Relaxed structures from a DFT study of CH2CHCH2 adsorbed on Co/Si-terminated CoSi(100) precovered with 15.4 Si per nm²

They can include metastable forms and reference structures, such as a clean host or a free molecule. Learned potentials proposed many of the starting structures, and made any amorphous part.

A slab (C3Co48H5Si66), relaxed in rev-vdW-DF2 with the first 48 atoms held:
122
Lattice="12.4992 0 0 -3.1248 9.3744 0 0 0 25" pbc="T T F"
Co 0 2.219 6
Co 6.25 2.219 6
Co 3.125 5.344 6
Co 9.374 5.344 6
Co 0 8.469 6
Co 6.25 8.469 6
Si 0.983 0 6.055
Si 7.232 0 6.055
Si 4.107 3.125 6.055
Si 10.357 3.125 6.055
Si 0.983 6.25 6.055
Si 7.232 6.25 6.055
Si 4.687 0.58 6.874
Si 10.937 0.58 6.874
Co 2.468 1.562 6.929
Co 8.718 1.562 6.929
Si 1.562 3.704 6.874
Si 7.812 3.704 6.874
Co -0.657 4.687 6.929
Co 5.593 4.687 6.929
Si -1.562 6.829 6.874
Si 4.687 6.829 6.874
Co 2.468 7.812 6.929
Co 8.718 7.812 6.929
Co 4.687 2.468 8.21
Co 10.937 2.468 8.21
Co 1.562 5.593 8.21
Co 7.812 5.593 8.21
Co -1.562 8.718 8.21
Co 4.687 8.718 8.21
Si 0.58 1.562 8.264
Si 6.829 1.562 8.264
Si 3.704 4.687 8.264
Si 9.954 4.687 8.264
Si 0.58 7.812 8.264
Si 6.829 7.812 8.264
Co 5.344 0 9.139
Co 11.594 0 9.139
Si 3.125 0.983 9.084
Si 9.374 0.983 9.084
Co 2.219 3.125 9.139
Co 8.469 3.125 9.139
Si 0 4.107 9.084
Si 6.25 4.107 9.084
Co -0.906 6.25 9.139
Co 5.344 6.25 9.139
Si 3.125 7.232 9.084
Si 9.374 7.232 9.084
Co 0.008 2.211 10.444
Co 6.254 2.206 10.42
Co 3.122 5.337 10.438
Co 9.37 5.335 10.434
Co -0.008 8.455 10.436
Co 6.264 8.476 10.42
Si 0.983 0.005 10.498
Si 7.241 0.018 10.455
Si 4.114 3.123 10.471
Si 10.367 3.122 10.5
Si 0.975 6.245 10.479
Si 7.24 6.26 10.488
Si 4.686 0.558 11.261
Si 10.949 0.61 11.315
Co 8.746 1.571 11.335
Si 1.59 3.674 11.3
Si 7.806 3.716 11.276
Co -0.64 4.673 11.35
Co 5.61 4.704 11.327
Si -1.572 6.829 11.279
Si 4.703 6.837 11.276
Co 2.444 7.828 11.345
Co 8.719 7.847 11.344
Co 2.476 1.542 11.365
Co 4.721 2.385 12.589
Co 4.723 8.729 12.591
Si 6.825 1.523 12.724
Co 10.988 2.455 12.745
Si 3.746 4.66 12.691
Co 1.583 5.53 12.671
Co 7.793 5.609 12.693
Si 6.847 7.875 12.713
Co -1.548 8.705 12.692
Si 0.624 1.551 12.791
Si 9.938 4.632 12.775
Si 0.569 7.751 12.774
Si 3.126 7.09 13.38
Si 9.354 7.157 13.441
Si 3.228 0.824 13.491
Si 9.326 0.946 13.507
Co 8.398 3.078 13.5
Si 0.074 4.043 13.47
Si 6.278 4.031 13.468
Co -1.012 6.169 13.477
Co 2.358 3.009 13.64
Co 5.292 6.331 13.614
Co 11.536 0.017 13.715
Co 2.242 9.191 13.836
Si 4.398 8.746 14.815
Si 4.607 3.06 14.877
Si 7.246 6.435 14.999
Si -2.096 9.257 15.021
Si 1.872 5.557 15.063
Si 11.407 2.938 15.253
Si 8.44 4.471 15.321
Si 4.176 5.305 15.415
Si -0.844 7.295 15.444
Si 10.695 5.172 15.499
Si 8.149 2.095 15.642
Si 1.432 7.832 15.595
Si 5.878 1.207 15.654
Si 2.533 1.589 15.748
Si 10.307 0.905 15.776
Si 1.134 3.432 15.791
Si 8.44 8.292 16.027
Si 5.35 7.119 16.325
C 5.022 0.645 17.297
C 1.91 8.486 17.326
C 3.594 1.245 17.354
H 2.917 8.115 17.584
H 3.639 2.243 17.822
H 2.946 0.622 17.999
H 1.208 8.077 18.075
H 5.591 1.048 18.155

A slab (C3Co48H5Si66), relaxed in rev-vdW-DF2 with the first 48 atoms held:
122
Lattice="12.4992 0 0 -3.1248 9.3744 0 0 0 25" pbc="T T F"
Co 0 2.219 6
Co 6.25 2.219 6
Co 3.125 5.344 6
Co 9.374 5.344 6
Co 0 8.469 6
Co 6.25 8.469 6
Si 0.983 0 6.055
Si 7.232 0 6.055
Si 4.107 3.125 6.055
Si 10.357 3.125 6.055
Si 0.983 6.25 6.055
Si 7.232 6.25 6.055
Si 4.687 0.58 6.874
Si 10.937 0.58 6.874
Co 2.468 1.562 6.929
Co 8.718 1.562 6.929
Si 1.562 3.704 6.874
Si 7.812 3.704 6.874
Co -0.657 4.687 6.929
Co 5.593 4.687 6.929
Si -1.562 6.829 6.874
Si 4.687 6.829 6.874
Co 2.468 7.812 6.929
Co 8.718 7.812 6.929
Co 4.687 2.468 8.21
Co 10.937 2.468 8.21
Co 1.562 5.593 8.21
Co 7.812 5.593 8.21
Co -1.562 8.718 8.21
Co 4.687 8.718 8.21
Si 0.58 1.562 8.264
Si 6.829 1.562 8.264
Si 3.704 4.687 8.264
Si 9.954 4.687 8.264
Si 0.58 7.812 8.264
Si 6.829 7.812 8.264
Co 5.344 0 9.139
Co 11.594 0 9.139
Si 3.125 0.983 9.084
Si 9.374 0.983 9.084
Co 2.219 3.125 9.139
Co 8.469 3.125 9.139
Si 0 4.107 9.084
Si 6.25 4.107 9.084
Co -0.906 6.25 9.139
Co 5.344 6.25 9.139
Si 3.125 7.232 9.084
Si 9.374 7.232 9.084
Co 0.014 2.219 10.435
Co 6.245 2.212 10.423
Co 3.133 5.332 10.441
Co -0.004 8.463 10.425
Co 6.261 8.456 10.429
Si 0.988 0.014 10.479
Si 4.108 3.134 10.479
Si 10.363 3.133 10.476
Co 9.376 5.337 10.452
Si 0.985 6.26 10.463
Si 7.242 6.25 10.489
Si 4.114 9.367 10.469
Si 4.678 0.588 11.266
Si 10.951 0.579 11.281
Co 8.729 1.548 11.334
Si 1.565 3.704 11.294
Si 7.814 3.703 11.284
Co 5.622 4.7 11.346
Si -1.562 6.84 11.283
Si 4.704 6.812 11.29
Co 2.487 7.809 11.315
Co 2.457 1.579 11.399
Co -0.672 4.716 11.372
Co 8.735 7.825 11.359
Co 10.992 2.427 12.64
Co 4.669 2.473 12.639
Co 1.572 5.579 12.629
Si 6.821 1.518 12.707
Si 3.752 4.683 12.73
Co 7.825 5.579 12.702
Si 0.587 7.796 12.727
Si 6.853 7.806 12.716
Co 4.717 8.635 12.653
Co -1.556 8.668 12.664
Si 0.615 1.537 12.778
Si 9.948 4.655 12.778
Si 9.345 0.889 13.45
Co 2.2 9.357 13.436
Si 3.175 0.864 13.52
Co 8.422 3.027 13.488
Si 6.276 3.981 13.482
Si -0.001 4.086 13.469
Si 3.075 7.181 13.474
Si 9.354 7.156 13.487
Co 11.499 0.005 13.643
Co 2.181 3.167 13.724
Co 5.384 6.215 13.692
Co -0.948 6.303 13.861
Si 11.519 2.151 14.911
Si 2.046 5.276 14.891
Si 4.441 2.856 14.98
Si 4.788 8.239 14.986
Si -1.434 8.437 14.969
Si 7.581 6.069 15.057
Si 5.991 1.145 15.359
Si 8.821 4.11 15.475
Si -1.381 4.632 15.491
Si 4.332 5.153 15.49
Si 8.266 1.841 15.584
Si 2.382 8.292 15.615
Si 10.225 0.376 15.776
Si 1.103 2.716 15.776
Si 0.464 6.848 15.785
Si 8.807 8.082 15.779
Si 2.821 1.144 15.927
Si 5.805 6.694 16.488
C -0.51 4.742 17.232
C 0.696 3.762 17.349
C -0.136 6.217 17.482
H 1.599 4.295 17.693
H -1.019 6.796 17.799
H -1.29 4.423 17.947
H 0.479 3 18.12
H 0.638 6.327 18.261

A slab (Co48Si66), relaxed in rev-vdW-DF2 with the first 48 atoms held:
114
Lattice="12.4992 0 0 -3.1248 9.3744 0 0 0 25" pbc="T T F"
Co 0 2.219 6
Co 6.25 2.219 6
Co 3.125 5.344 6
Co 9.374 5.344 6
Co 0 8.469 6
Co 6.25 8.469 6
Si 0.983 0 6.055
Si 7.232 0 6.055
Si 4.107 3.125 6.055
Si 10.357 3.125 6.055
Si 0.983 6.25 6.055
Si 7.232 6.25 6.055
Si 4.687 0.58 6.874
Si 10.937 0.58 6.874
Co 2.468 1.562 6.929
Co 8.718 1.562 6.929
Si 1.562 3.704 6.874
Si 7.812 3.704 6.874
Co -0.657 4.687 6.929
Co 5.593 4.687 6.929
Si -1.562 6.829 6.874
Si 4.687 6.829 6.874
Co 2.468 7.812 6.929
Co 8.718 7.812 6.929
Co 4.687 2.468 8.21
Co 10.937 2.468 8.21
Co 1.562 5.593 8.21
Co 7.812 5.593 8.21
Co -1.562 8.718 8.21
Co 4.687 8.718 8.21
Si 0.58 1.562 8.264
Si 6.829 1.562 8.264
Si 3.704 4.687 8.264
Si 9.954 4.687 8.264
Si 0.58 7.812 8.264
Si 6.829 7.812 8.264
Co 5.344 0 9.139
Co 11.594 0 9.139
Si 3.125 0.983 9.084
Si 9.374 0.983 9.084
Co 2.219 3.125 9.139
Co 8.469 3.125 9.139
Si 0 4.107 9.084
Si 6.25 4.107 9.084
Co -0.906 6.25 9.139
Co 5.344 6.25 9.139
Si 3.125 7.232 9.084
Si 9.374 7.232 9.084
Co -0.002 2.213 10.437
Co 6.248 2.211 10.427
Co 3.124 5.333 10.434
Co 9.369 5.332 10.439
Co -0.006 8.458 10.427
Co 6.268 8.467 10.417
Si 0.983 0.005 10.488
Si 7.243 0.014 10.451
Si 4.112 3.124 10.474
Si 10.362 3.123 10.508
Si 0.978 6.246 10.476
Si 7.243 6.25 10.494
Si 4.689 0.562 11.278
Si 10.948 0.603 11.311
Co 2.474 1.554 11.346
Co 8.737 1.569 11.336
Si 1.581 3.688 11.292
Si 7.809 3.713 11.289
Co 5.616 4.695 11.344
Si -1.57 6.829 11.284
Si 4.703 6.818 11.271
Co 2.454 7.816 11.328
Co 8.725 7.832 11.347
Co -0.651 4.688 11.355
Co 4.711 2.416 12.629
Co 4.742 8.696 12.574
Si 6.825 1.533 12.712
Co 10.969 2.457 12.742
Si 3.731 4.649 12.706
Co 1.582 5.55 12.669
Co 7.817 5.593 12.72
Si 6.856 7.843 12.712
Co -1.537 8.707 12.662
Si 0.604 1.565 12.761
Si 9.947 4.633 12.803
Si 0.58 7.769 12.763
Si 0.054 4.045 13.45
Si 3.137 7.121 13.381
Si 3.18 0.869 13.465
Si 9.337 0.929 13.493
Co 8.374 3.063 13.544
Si 6.251 4.015 13.504
Co -0.981 6.202 13.522
Si 9.374 7.166 13.465
Co 2.28 3.043 13.59
Co 5.302 6.255 13.607
Co 2.235 9.264 13.624
Co 8.431 9.37 13.671
Si 4.436 8.819 14.794
Si 4.525 2.833 14.962
Si 7.224 6.422 15.013
Si -2.029 9.313 14.952
Si 1.916 5.685 15.082
Si 11.401 3.065 15.316
Si 8.43 4.466 15.318
Si 4.201 5.175 15.368
Si -0.711 7.384 15.455
Si 10.669 5.286 15.564
Si 1.613 8.119 15.592
Si 10.483 0.905 15.678
Si 8.231 1.962 15.656
Si 1.154 3.531 15.669
Si 5.861 0.924 15.763
Si 2.514 1.693 15.823
Si 8.541 8.245 15.974
Si 5.287 7.08 16.232
